Relaxed structures from a DFT study of interstitial Ni at the C core of the basal 30° Shockley partial in SiC (P63mc)

They can include metastable forms and reference structures, such as a clean host or a free molecule. Learned potentials proposed many of the starting structures, and made any amorphous part.

The defect in the dipole's cell (C448NiSi448), relaxed in r2SCAN:
897
Lattice="19.1785 -20.1684 -0.681 18.2296 20.1684 0.7312 0 0 12.3107" pbc="T T T"
Si 20.823 -2.2 0.132
C 15.407 -0.333 0.086
C 17.265 -17.957 0.192
Si 20.828 -17.333 0.196
C 20.882 -15.442 0.25
C 20.9 -5.354 0.242
Si 19.109 -4.73 0.228
C 19.058 -2.835 0.157
C 24.435 -2.8 0.185
Si 15.495 -2.224 0.191
Si 26.21 -2.137 0.197
Si 11.964 0.194 0.186
C 15.549 -15.434 0.286
Si 19.109 -14.809 0.26
C 19.138 -12.913 0.291
C 24.495 -12.921 0.316
Si 15.583 -12.287 0.324
Si 20.922 -12.289 0.292
C 15.592 -10.403 0.324
C 20.931 -10.398 0.303
Si 17.369 -9.772 0.302
Si 22.713 -9.762 0.324
C 17.363 -7.88 0.284
C 22.707 -7.861 0.318
Si 15.583 -7.261 0.298
Si 20.92 -7.244 0.284
C 15.564 -5.377 0.27
Si 13.783 -4.757 0.31
Si 24.475 -4.696 0.278
C 13.743 -2.867 0.272
C 10.276 -0.459 0.332
C 13.804 -12.903 0.364
C 10.257 -10.388 0.426
C 26.286 -10.401 0.385
Si 12.036 -9.771 0.375
C 12.033 -7.889 0.355
Si 10.254 -7.276 0.415
Si 26.285 -7.211 0.392
C 10.252 -5.401 0.421
C 26.282 -5.3 0.359
Si 10.241 -2.295 0.395
Si 28.07 -9.767 0.452
C 28.067 -7.856 0.477
Si 8.478 -4.778 0.501
Si 29.895 -4.699 0.543
C 31.672 -5.351 0.597
C 8.482 -2.902 0.551
C 29.939 -2.802 0.603
Si 4.998 -2.221 0.65
C 3.217 -2.844 0.665
Si 31.752 -2.192 0.69
C 5.074 -0.326 0.746
Si 8.643 0.269 0.711
C 31.877 -0.297 0.837
Si 3.322 0.312 0.774
Si 35.416 0.321 0.838
Si 30.141 0.344 0.91
C 3.418 2.203 0.875
C 8.797 2.157 1.032
C 30.201 2.243 1.025
Si 7.017 2.806 0.955
Si 33.736 2.846 0.961
C 7.074 4.7 1
Si 5.291 5.346 0.968
Si 7.106 7.865 1.043
Si 28.48 2.973 1.142
Si 10.701 5.305 1.134
Si 32.015 5.375 1.069
C 10.69 7.215 1.127
C 28.49 4.829 1.163
Si 26.71 5.422 1.24
C 26.708 7.299 1.231
Si 12.474 7.854 1.207
Si 28.487 7.907 1.172
C 12.465 9.754 1.216
Si 24.927 10.402 1.227
C 24.929 12.283 1.222
Si 12.472 12.923 1.248
C 25.001 2.253 1.315
C 12.497 4.673 1.256
C 23.184 4.754 1.322
Si 16.08 5.348 1.327
Si 21.406 5.373 1.342
C 16.054 7.244 1.283
C 21.385 7.265 1.309
Si 17.829 7.876 1.304
Si 23.155 7.898 1.284
C 17.818 9.765 1.292
C 23.15 9.778 1.265
Si 14.249 10.389 1.262
Si 19.597 10.399 1.292
C 14.253 12.29 1.282
C 19.602 12.292 1.299
Si 17.826 12.914 1.308
Si 23.158 12.91 1.269
C 17.85 14.804 1.339
C 23.173 14.793 1.3
Si 16.079 15.438 1.339
Si 21.409 15.432 1.336
Si 25.077 0.353 1.437
C 14.349 2.183 1.426
C 19.712 2.215 1.427
Si 12.522 2.769 1.366
Si 17.924 2.836 1.426
Si 23.227 2.866 1.371
C 17.868 4.725 1.358
C 16.128 17.333 1.4
Si 17.918 17.963 1.417
C 23.348 -0.297 1.526
Si 19.816 0.32 1.533
C 17.996 19.859 1.495
C 18.07 -0.323 1.573
Si 14.518 0.291 1.627
C 19.924 -17.959 1.721
Si 18.161 -17.329 1.739
C 16.401 -2.849 1.73
C 21.735 -2.823 1.694
Si 18.158 -2.212 1.684
Si 23.505 -2.181 1.689
C 18.211 -15.439 1.794
Si 16.443 -14.805 1.824
Si 21.784 -14.812 1.799
C 21.814 -12.914 1.83
Si 18.249 -12.29 1.834
C 18.26 -10.402 1.839
Si 20.038 -9.768 1.838
C 14.697 -7.884 1.847
C 20.032 -7.872 1.824
Si 18.249 -7.254 1.816
C 18.23 -5.366 1.779
C 23.584 -5.335 1.819
Si 16.445 -4.742 1.791
Si 21.785 -4.718 1.775
C 27.208 -2.721 1.816
Si 12.856 -2.259 1.826
C 12.781 -0.377 1.765
C 16.469 -12.912 1.854
Si 12.923 -12.274 1.913
Si 23.602 -12.291 1.853
C 12.927 -10.397 1.905
C 23.608 -10.395 1.87
Si 14.703 -9.773 1.866
Si 25.392 -9.758 1.915
C 25.388 -7.847 1.921
Si 12.917 -7.27 1.883
Si 23.598 -7.23 1.861
C 12.903 -5.387 1.868
Si 27.192 -4.654 1.904
Si 9.364 -9.771 1.973
C 9.363 -7.895 1.959
Si 7.589 -7.274 2.022
Si 28.966 -7.224 2.034
C 7.595 -5.4 2.046
Si 11.123 -4.767 1.951
C 11.092 -2.86 1.972
C 28.976 -5.318 2.051
Si 5.835 -4.75 2.107
Si 7.648 -2.251 2.128
Si 29.052 -2.159 2.144
Si 32.58 -4.723 2.16
C 5.866 -2.857 2.168
C 32.629 -2.826 2.227
Si 2.343 -2.209 2.215
C 7.754 -0.356 2.244
Si 34.428 -2.201 2.266
C 2.413 -0.313 2.291
Si 0.661 0.318 2.315
Si 5.987 0.293 2.297
Si 27.636 0.551 2.347
C 34.515 -0.306 2.365
Si 32.759 0.33 2.402
Si 4.326 2.825 2.436
C 29.274 -0.293 2.455
C 6.099 2.183 2.456
C 32.842 2.22 2.496
C 4.384 4.718 2.49
Si 9.771 2.735 2.636
Si 31.09 2.862 2.566
C 9.79 4.652 2.632
C 31.123 4.751 2.614
Si 7.994 5.314 2.564
C 8.006 7.225 2.586
C 27.621 2.37 2.705
Si 29.369 5.42 2.694
C 29.376 7.297 2.703
Si 9.791 7.852 2.656
C 9.786 9.756 2.681
Si 11.569 10.393 2.746
Si 25.853 2.919 2.825
C 25.828 4.792 2.798
Si 13.398 5.325 2.798
Si 24.055 5.398 2.844
C 13.375 7.228 2.759
C 18.722 7.255 2.849
C 24.043 7.283 2.82
Si 15.155 7.865 2.81
Si 20.495 7.885 2.846
Si 25.818 7.905 2.777
C 15.144 9.758 2.806
C 20.486 9.771 2.829
C 25.815 9.779 2.758
Si 16.925 10.394 2.829
Si 22.262 10.403 2.809
C 11.569 12.3 2.772
C 16.931 12.29 2.842
C 22.267 12.291 2.81
Si 15.152 12.915 2.83
Si 20.494 12.915 2.839
C 11.603 2.124 2.897
C 22.361 2.23 2.929
C 15.195 4.713 2.867
C 20.53 4.736 2.893
Si 18.749 5.361 2.889
C 15.176 14.807 2.862
C 20.514 14.801 2.869
Si 18.747 15.435 2.887
C 18.791 17.329 2.945
C 26.057 -0.247 2.99
Si 22.453 0.335 3.046
C 17.048 2.205 2.976
Si 15.248 2.824 2.951
Si 20.583 2.848 2.951
C 15.448 -0.34 3.15
C 20.71 -0.312 3.092
Si 17.18 0.309 3.098
C 19.059 -2.836 3.237
Si 20.822 -2.2 3.212
C 17.264 -17.956 3.269
Si 20.825 -17.332 3.274
C 20.881 -15.441 3.328
Si 19.108 -14.808 3.338
C 15.572 -5.382 3.346
C 20.9 -5.355 3.321
Si 19.11 -4.731 3.307
C 13.767 -2.883 3.343
C 24.451 -2.787 3.261
Si 15.512 -2.229 3.264
Si 26.238 -2.117 3.281
Si 11.803 0.241 3.298
C 15.549 -15.434 3.362
C 13.805 -12.903 3.441
C 19.138 -12.913 3.369
C 24.497 -12.922 3.393
Si 15.583 -12.289 3.401
Si 20.922 -12.289 3.37
C 15.593 -10.405 3.399
C 20.931 -10.398 3.381
Si 17.37 -9.774 3.379
Si 22.713 -9.763 3.402
C 12.034 -7.895 3.433
C 17.366 -7.882 3.361
C 22.707 -7.862 3.396
Si 15.587 -7.266 3.376
Si 20.92 -7.245 3.362
C 26.284 -5.3 3.435
Si 13.793 -4.769 3.387
Si 24.481 -4.69 3.355
C 10.256 -10.389 3.504
C 26.287 -10.403 3.463
Si 12.036 -9.776 3.451
Si 28.07 -9.767 3.529
Si 10.252 -7.29 3.486
Si 26.286 -7.211 3.469
C 10.248 -5.422 3.493
C 28.067 -7.855 3.554
Si 8.476 -4.79 3.584
Si 29.893 -4.7 3.626
C 8.474 -2.916 3.646
Si 10.235 -2.324 3.597
C 31.671 -5.351 3.675
C 3.211 -2.845 3.739
C 29.935 -2.804 3.694
Si 4.988 -2.221 3.723
Si 31.747 -2.187 3.774
C 5.054 -0.326 3.804
Si 3.308 0.312 3.84
C 31.858 -0.293 3.933
Si 8.582 0.26 3.854
Si 35.416 0.321 3.914
Si 30.101 0.353 4.005
C 3.413 2.204 3.953
Si 7.025 2.803 4.029
Si 33.735 2.846 4.038
Si 5.293 5.344 4.045
C 8.805 2.138 4.096
C 30.204 2.241 4.109
C 7.077 4.696 4.078
Si 32.016 5.375 4.146
Si 7.109 7.862 4.12
C 10.218 -0.51 4.154
Si 28.474 2.929 4.229
C 28.485 4.804 4.245
Si 10.7 5.299 4.201
C 10.691 7.213 4.202
Si 28.486 7.908 4.25
C 12.504 4.685 4.327
Si 26.712 5.416 4.318
C 26.709 7.296 4.309
Si 12.474 7.853 4.283
C 12.465 9.753 4.293
C 23.149 9.777 4.343
Si 14.249 10.389 4.339
Si 24.926 10.401 4.304
C 24.928 12.282 4.299
Si 12.472 12.923 4.326
Si 23.157 12.909 4.345
C 25.001 2.262 4.39
Si 12.542 2.791 4.423
Si 23.228 2.867 4.446
C 17.869 4.726 4.436
C 23.183 4.754 4.399
Si 16.081 5.349 4.405
Si 21.406 5.374 4.419
C 16.054 7.245 4.361
C 21.384 7.265 4.387
Si 17.829 7.876 4.382
Si 23.154 7.898 4.361
C 17.818 9.765 4.37
Si 19.597 10.399 4.37
C 14.253 12.29 4.359
C 19.602 12.292 4.377
Si 17.826 12.914 4.386
C 17.85 14.804 4.417
C 23.171 14.792 4.374
Si 16.079 15.437 4.416
Si 21.406 15.431 4.412
Si 25.117 0.37 4.498
C 14.365 2.188 4.492
C 19.713 2.215 4.506
Si 17.925 2.836 4.504
C 16.128 17.332 4.477
Si 17.916 17.963 4.494
C 23.368 -0.288 4.587
Si 19.815 0.32 4.616
C 17.994 19.859 4.572
C 12.861 -0.374 4.746
C 18.069 -0.322 4.658
Si 14.554 0.292 4.661
C 19.922 -17.959 4.799
Si 18.159 -17.329 4.817
C 16.402 -2.849 4.811
C 21.739 -2.82 4.77
Si 18.159 -2.211 4.765
Si 23.51 -2.174 4.762
C 18.21 -15.439 4.872
Si 16.442 -14.805 4.902
Si 21.784 -14.81 4.877
C 16.468 -12.912 4.933
C 21.814 -12.913 4.907
Si 18.249 -12.29 4.913
Si 23.603 -12.293 4.93
C 18.259 -10.402 4.918
C 23.609 -10.396 4.948
Si 14.708 -9.779 4.944
Si 20.038 -9.768 4.917
C 14.708 -7.897 4.924
C 20.032 -7.873 4.903
Si 18.25 -7.255 4.894
Si 23.599 -7.23 4.937
C 12.931 -5.426 4.943
C 18.23 -5.367 4.858
C 23.585 -5.335 4.894
Si 16.446 -4.743 4.87
Si 21.787 -4.717 4.852
C 27.199 -2.731 4.897
Si 12.884 -2.27 4.88
Si 12.923 -12.274 4.991
C 12.929 -10.398 4.983
Si 25.393 -9.759 4.992
C 9.363 -7.895 5.039
C 25.389 -7.847 4.998
Si 12.931 -7.292 4.96
Si 11.157 -4.843 5.016
Si 27.189 -4.658 4.982
C 11.174 -3.013 5.018
Si 9.364 -9.772 5.052
Si 7.587 -7.278 5.101
Si 28.965 -7.225 5.112
C 7.588 -5.405 5.125
C 28.973 -5.322 5.13
Si 5.826 -4.756 5.183
Si 32.582 -4.724 5.237
C 5.838 -2.869 5.243
Si 7.6 -2.252 5.2
Si 29.022 -2.148 5.223
C 32.634 -2.829 5.303
Si 2.342 -2.209 5.293
Si 34.43 -2.201 5.343
C 7.605 -0.359 5.301
C 2.412 -0.314 5.368
C 34.523 -0.307 5.44
Si 0.658 0.318 5.393
Si 5.915 0.3 5.371
C 29.161 -0.262 5.516
Si 32.771 0.331 5.471
C 6.091 2.187 5.529
Si 4.323 2.831 5.512
C 32.845 2.221 5.573
Si 31.094 2.864 5.64
C 4.382 4.721 5.567
Si 8 5.309 5.639
Si 9.798 2.735 5.689
C 9.796 4.651 5.705
C 31.125 4.752 5.691
C 8.007 7.222 5.664
Si 9.792 7.85 5.731
C 27.592 2.374 5.778
Si 29.37 5.422 5.763
C 13.376 7.231 5.837
C 29.376 7.298 5.777
C 9.787 9.756 5.758
C 25.815 9.779 5.835
Si 11.569 10.392 5.823
C 11.569 12.299 5.85
C 10.247 -0.52 5.91
Si 25.839 2.93 5.9
C 15.194 4.713 5.945
C 25.822 4.799 5.877
Si 13.399 5.329 5.875
Si 24.052 5.401 5.922
C 18.722 7.255 5.927
C 24.042 7.285 5.898
Si 15.156 7.866 5.888
Si 20.495 7.885 5.923
Si 25.817 7.905 5.854
C 15.144 9.758 5.884
C 20.486 9.77 5.907
Si 16.926 10.394 5.906
Si 22.262 10.403 5.887
C 16.931 12.29 5.92
C 22.267 12.291 5.888
Si 15.152 12.914 5.908
Si 20.494 12.914 5.916
C 15.177 14.806 5.94
C 20.514 14.801 5.947
C 25.95 -0.285 6.047
C 11.644 2.152 5.952
C 22.365 2.23 6.007
Si 15.247 2.823 6.025
Si 20.584 2.848 6.03
C 20.531 4.736 5.971
Si 18.749 5.361 5.967
Si 18.746 15.435 5.965
C 18.789 17.329 6.023
Si 22.465 0.336 6.115
Si 27.591 0.555 6.142
C 17.046 2.205 6.054
C 15.428 -0.335 6.229
C 20.718 -0.312 6.168
Si 11.882 0.259 6.186
Si 17.169 0.31 6.181
C 17.264 -17.957 6.348
C 19.061 -2.835 6.316
C 24.435 -2.8 6.341
Si 15.508 -2.225 6.343
Si 20.825 -2.2 6.29
Si 20.824 -17.331 6.351
C 15.549 -15.434 6.441
C 20.881 -15.44 6.405
Si 19.108 -14.808 6.416
C 19.138 -12.913 6.447
Si 20.922 -12.289 6.447
C 17.365 -7.881 6.44
Si 20.92 -7.245 6.44
C 15.571 -5.381 6.425
C 20.901 -5.354 6.398
Si 19.111 -4.73 6.385
Si 24.475 -4.696 6.434
C 13.761 -2.875 6.421
Si 26.21 -2.137 6.352
C 13.804 -12.903 6.52
C 24.5 -12.927 6.47
Si 15.583 -12.289 6.48
C 15.593 -10.405 6.48
C 20.931 -10.398 6.459
C 26.287 -10.403 6.54
Si 12.036 -9.776 6.531
Si 17.369 -9.773 6.458
Si 22.713 -9.762 6.48
C 12.034 -7.896 6.511
C 22.707 -7.861 6.473
Si 15.586 -7.265 6.453
Si 26.285 -7.211 6.548
C 26.282 -5.3 6.514
Si 13.791 -4.765 6.462
Si 10.256 -2.327 6.49
C 10.256 -10.39 6.583
Si 28.07 -9.768 6.607
C 28.067 -7.856 6.633
Si 10.252 -7.29 6.57
C 10.249 -5.422 6.572
Si 8.48 -4.787 6.65
Si 29.895 -4.699 6.699
C 8.486 -2.909 6.69
C 31.672 -5.351 6.752
C 3.207 -2.847 6.819
C 29.939 -2.802 6.759
Si 4.982 -2.224 6.802
Si 31.752 -2.192 6.845
Si 8.653 0.237 6.753
C 5.032 -0.329 6.889
Si 3.297 0.313 6.925
C 31.878 -0.297 6.992
Si 35.414 0.321 6.994
C 3.411 2.204 7.029
Si 30.141 0.345 7.066
C 8.843 2.108 7.144
Si 7.041 2.784 7.096
Si 33.735 2.846 7.117
Si 5.299 5.338 7.121
C 30.201 2.243 7.181
C 7.087 4.683 7.153
Si 32.015 5.375 7.225
Si 7.11 7.86 7.197
Si 28.48 2.973 7.297
C 28.49 4.828 7.318
Si 10.701 5.3 7.275
C 10.691 7.214 7.279
Si 28.487 7.906 7.328
C 12.504 4.692 7.407
Si 26.71 5.422 7.396
C 16.053 7.245 7.439
C 26.708 7.298 7.387
Si 12.474 7.854 7.36
Si 23.154 7.898 7.44
C 12.465 9.753 7.371
C 17.818 9.765 7.448
C 23.149 9.777 7.421
Si 14.249 10.39 7.417
Si 19.597 10.399 7.448
Si 24.926 10.4 7.383
C 14.253 12.29 7.437
C 24.928 12.281 7.378
Si 12.472 12.922 7.403
Si 23.157 12.908 7.424
C 25.001 2.253 7.471
Si 12.543 2.799 7.492
Si 23.227 2.866 7.527
C 17.868 4.726 7.514
C 23.184 4.754 7.478
Si 16.08 5.349 7.482
Si 21.406 5.373 7.498
C 21.384 7.265 7.465
Si 17.829 7.876 7.46
C 19.602 12.292 7.455
Si 17.826 12.914 7.464
C 17.85 14.804 7.495
C 23.169 14.789 7.454
Si 16.079 15.437 7.494
Si 21.405 15.429 7.491
Si 25.078 0.353 7.593
C 14.356 2.19 7.57
C 19.712 2.215 7.583
Si 17.924 2.836 7.582
C 16.128 17.333 7.556
Si 17.916 17.963 7.573
C 18.069 -0.322 7.732
C 23.348 -0.297 7.683
Si 14.497 0.295 7.731
Si 19.815 0.32 7.691
C 17.994 19.859 7.653
Si 18.157 -2.211 7.842
Si 23.505 -2.181 7.845
C 12.745 -0.363 7.785
C 19.924 -17.959 7.877
Si 18.161 -17.329 7.895
C 18.211 -15.439 7.949
C 18.229 -5.366 7.936
Si 16.445 -4.741 7.947
Si 21.785 -4.718 7.931
C 16.401 -2.848 7.887
C 21.735 -2.823 7.851
Si 12.848 -2.25 7.944
Si 16.443 -14.805 7.98
Si 21.786 -14.813 7.953
C 16.469 -12.912 8.011
C 21.816 -12.915 7.984
Si 18.249 -12.29 7.99
Si 23.604 -12.294 8.006
C 18.259 -10.402 7.996
C 23.609 -10.396 8.025
Si 14.703 -9.773 8.022
Si 20.038 -9.768 7.994
C 14.698 -7.884 8.001
C 20.032 -7.872 7.98
Si 12.917 -7.271 8.037
Si 18.249 -7.254 7.972
Si 23.598 -7.23 8.017
C 12.904 -5.39 8.018
C 23.584 -5.335 7.975
C 27.208 -2.721 7.972
Si 12.923 -12.274 8.07
C 12.927 -10.397 8.062
Si 9.364 -9.771 8.131
Si 25.393 -9.759 8.069
C 9.363 -7.895 8.119
C 25.388 -7.848 8.076
Si 11.125 -4.771 8.086
Si 27.192 -4.654 8.059
C 11.095 -2.87 8.075
Si 7.589 -7.274 8.177
Si 28.966 -7.224 8.189
C 7.595 -5.399 8.199
C 28.976 -5.318 8.206
Si 5.831 -4.754 8.258
Si 32.58 -4.723 8.315
C 5.857 -2.865 8.314
Si 7.636 -2.265 8.26
Si 29.052 -2.159 8.299
C 7.708 -0.377 8.298
C 32.63 -2.826 8.383
Si 2.342 -2.21 8.372
Si 34.428 -2.202 8.422
Si 5.965 0.286 8.412
C 2.411 -0.314 8.452
C 34.516 -0.306 8.522
Si 0.659 0.318 8.474
Si 27.637 0.551 8.503
C 29.274 -0.293 8.61
Si 32.759 0.33 8.558
C 6.105 2.175 8.597
Si 4.33 2.823 8.584
C 4.387 4.715 8.643
C 32.842 2.22 8.652
Si 31.09 2.862 8.722
Si 7.999 5.308 8.715
C 8.006 7.221 8.741
Si 9.786 2.732 8.751
C 9.794 4.649 8.778
C 31.123 4.751 8.77
Si 29.369 5.42 8.85
Si 9.791 7.851 8.808
C 9.786 9.755 8.835
C 27.621 2.37 8.861
C 13.376 7.232 8.916
C 29.376 7.297 8.859
Si 25.818 7.905 8.932
C 25.815 9.779 8.914
Si 11.569 10.392 8.901
C 11.569 12.299 8.927
C 11.634 2.155 9.029
Si 25.853 2.919 8.98
C 15.192 4.712 9.023
C 20.529 4.736 9.049
C 25.828 4.792 8.953
Si 13.398 5.331 8.953
Si 18.748 5.361 9.045
Si 24.055 5.398 9
C 18.722 7.255 9.005
C 24.043 7.283 8.976
Si 15.155 7.866 8.966
Si 20.494 7.885 9.001
C 15.144 9.758 8.962
C 20.486 9.77 8.985
Si 16.926 10.394 8.984
Si 22.262 10.403 8.965
C 16.931 12.29 8.998
C 22.267 12.291 8.967
Si 15.152 12.915 8.986
Si 20.494 12.914 8.995
C 15.176 14.807 9.018
C 20.514 14.801 9.026
Si 18.746 15.435 9.043
C 26.058 -0.247 9.146
C 17.043 2.205 9.131
C 22.36 2.23 9.086
Si 15.245 2.821 9.103
Si 20.581 2.848 9.108
C 18.79 17.329 9.102
C 20.707 -0.312 9.249
Si 17.157 0.309 9.247
Si 22.452 0.335 9.202
C 15.41 -0.335 9.287
Si 11.85 0.251 9.298
C 17.265 -17.957 9.425
Si 20.829 -17.333 9.428
C 19.056 -2.835 9.395
C 24.452 -2.787 9.417
Si 15.495 -2.224 9.412
Si 20.82 -2.2 9.369
Si 26.239 -2.117 9.436
C 15.55 -15.434 9.518
C 20.883 -15.442 9.482
Si 19.109 -14.809 9.493
C 19.139 -12.914 9.524
C 24.497 -12.924 9.548
Si 20.923 -12.289 9.525
C 20.931 -10.398 9.536
Si 17.369 -9.772 9.535
C 17.363 -7.879 9.516
Si 15.583 -7.261 9.531
Si 20.919 -7.245 9.518
C 15.565 -5.377 9.501
C 20.899 -5.354 9.477
Si 13.784 -4.758 9.536
Si 19.108 -4.73 9.463
Si 24.481 -4.69 9.511
C 13.744 -2.869 9.483
C 13.805 -12.903 9.597
Si 15.583 -12.287 9.557
C 15.592 -10.403 9.556
C 26.287 -10.402 9.617
Si 12.036 -9.771 9.607
Si 22.713 -9.763 9.557
C 12.033 -7.889 9.588
C 22.706 -7.862 9.551
Si 10.254 -7.277 9.642
Si 26.286 -7.211 9.624
C 10.251 -5.403 9.645
C 26.284 -5.3 9.59
C 10.256 -10.387 9.661
Si 28.07 -9.768 9.684
C 28.067 -7.856 9.71
Si 8.476 -4.78 9.735
Si 10.235 -2.303 9.68
C 10.211 -0.471 9.68
C 31.671 -5.351 9.83
Si 29.893 -4.7 9.781
C 8.474 -2.906 9.786
C 29.935 -2.804 9.849
C 3.216 -2.845 9.894
Si 4.997 -2.224 9.876
Si 31.747 -2.187 9.93
Si 8.541 0.22 9.878
C 5.076 -0.328 9.954
Si 3.322 0.311 9.996
C 31.858 -0.294 10.089
Si 35.418 0.321 10.072
C 3.42 2.202 10.105
Si 30.101 0.353 10.161
C 8.804 2.132 10.204
Si 7.022 2.793 10.175
Si 33.736 2.846 10.194
C 7.08 4.69 10.231
Si 5.294 5.342 10.198
C 30.204 2.241 10.265
Si 10.701 5.303 10.347
Si 32.016 5.376 10.302
Si 7.107 7.864 10.273
Si 28.474 2.929 10.384
C 28.485 4.804 10.4
C 10.689 7.214 10.356
Si 12.474 7.853 10.439
Si 28.487 7.909 10.406
C 12.465 9.753 10.449
C 25 2.262 10.545
C 12.502 4.692 10.486
Si 26.712 5.417 10.474
C 16.052 7.244 10.517
C 21.385 7.266 10.542
C 26.709 7.297 10.465
Si 17.828 7.875 10.537
Si 23.155 7.898 10.517
C 17.818 9.764 10.525
C 23.15 9.778 10.498
Si 14.249 10.389 10.495
Si 19.596 10.399 10.525
Si 24.927 10.402 10.46
C 14.252 12.29 10.515
C 19.602 12.292 10.533
C 24.929 12.284 10.455
Si 12.472 12.922 10.481
Si 17.827 12.914 10.542
Si 23.158 12.909 10.501
C 23.172 14.791 10.53
C 14.359 2.186 10.65
Si 12.547 2.801 10.572
Si 23.227 2.867 10.602
C 17.866 4.724 10.592
C 23.183 4.755 10.554
Si 16.078 5.347 10.561
Si 21.406 5.374 10.575
C 17.85 14.804 10.573
Si 16.079 15.437 10.572
Si 21.408 15.431 10.568
C 16.129 17.333 10.633
C 23.368 -0.289 10.742
Si 25.117 0.37 10.653
C 19.708 2.215 10.662
Si 17.92 2.835 10.661
Si 17.918 17.963 10.651
C 17.996 19.858 10.731
C 18.051 -0.322 10.81
Si 14.527 0.287 10.819
Si 19.805 0.319 10.769
C 21.739 -2.821 10.925
Si 18.148 -2.211 10.919
Si 23.51 -2.174 10.917
C 12.824 -0.383 10.907
C 19.927 -17.96 10.954
Si 18.162 -17.33 10.972
C 18.212 -15.44 11.027
Si 21.785 -14.812 11.031
Si 18.247 -7.253 11.049
C 18.225 -5.364 11.013
C 23.585 -5.335 11.049
Si 16.439 -4.739 11.025
Si 21.787 -4.717 11.007
C 16.388 -2.844 10.965
Si 12.866 -2.26 11.031
Si 16.443 -14.805 11.057
C 16.469 -12.912 11.088
C 21.815 -12.914 11.062
Si 12.923 -12.272 11.146
Si 18.249 -12.29 11.068
Si 23.602 -12.292 11.085
C 12.928 -10.395 11.139
C 18.259 -10.402 11.073
C 23.609 -10.395 11.102
Si 14.705 -9.774 11.1
Si 20.038 -9.768 11.072
Si 25.393 -9.758 11.147
C 14.702 -7.888 11.079
C 20.03 -7.872 11.058
Si 12.924 -7.275 11.115
Si 23.599 -7.23 11.093
C 12.917 -5.401 11.098
Si 27.189 -4.658 11.137
C 27.199 -2.732 11.053
Ni 10.378 0.795 11.129
Si 9.366 -9.766 11.208
C 9.366 -7.885 11.195
C 25.389 -7.847 11.153
Si 11.142 -4.797 11.172
C 11.135 -2.94 11.174
Si 7.589 -7.272 11.256
Si 28.965 -7.226 11.267
C 7.593 -5.399 11.28
C 28.973 -5.322 11.285
Si 5.83 -4.753 11.339
Si 32.582 -4.724 11.392
C 5.85 -2.866 11.398
Si 2.35 -2.209 11.449
Si 7.62 -2.249 11.358
Si 29.022 -2.148 11.378
C 32.635 -2.829 11.459
Si 34.431 -2.202 11.498
C 7.67 -0.361 11.453
C 2.429 -0.314 11.527
Si 0.668 0.317 11.55
Si 5.955 0.293 11.524
C 34.523 -0.307 11.596
Si 32.771 0.331 11.626
C 29.161 -0.262 11.671
C 6.1 2.184 11.685
C 32.846 2.221 11.729
Si 4.328 2.828 11.666
C 4.384 4.719 11.722
Si 31.094 2.864 11.796
C 31.125 4.752 11.847
Si 7.983 5.325 11.794
C 8.003 7.229 11.819
C 27.592 2.374 11.933
Si 9.731 2.815 11.899
C 9.787 4.685 11.863
Si 29.371 5.423 11.919
C 29.377 7.299 11.933
Si 9.791 7.851 11.887
C 9.786 9.755 11.913
C 25.822 4.799 12.032
Si 13.395 5.324 12.037
C 13.374 7.227 11.996
Si 15.154 7.864 12.044
Si 25.818 7.907 12.009
C 15.143 9.757 12.04
C 25.817 9.782 11.991
Si 11.569 10.392 11.979
Si 22.262 10.404 12.042
C 11.569 12.299 12.005
C 22.267 12.292 12.044
C 11.635 2.149 12.117
Si 25.839 2.93 12.055
C 15.19 4.71 12.103
C 20.531 4.736 12.125
Si 18.749 5.361 12.122
Si 24.052 5.402 12.077
C 18.722 7.255 12.082
C 24.043 7.286 12.054
Si 20.495 7.885 12.079
C 20.486 9.771 12.062
Si 16.925 10.393 12.062
C 16.931 12.29 12.075
Si 15.152 12.914 12.064
Si 20.495 12.915 12.072
C 15.177 14.806 12.095
C 20.516 14.802 12.103
Si 18.748 15.436 12.121
C 25.95 -0.285 12.202
C 17.04 2.205 12.212
C 22.364 2.23 12.162
Si 15.239 2.819 12.187
Si 20.583 2.847 12.184
C 18.794 17.331 12.179
C 20.715 -0.312 12.32
Si 17.156 0.309 12.338
Si 22.463 0.336 12.269
Si 27.591 0.555 12.297
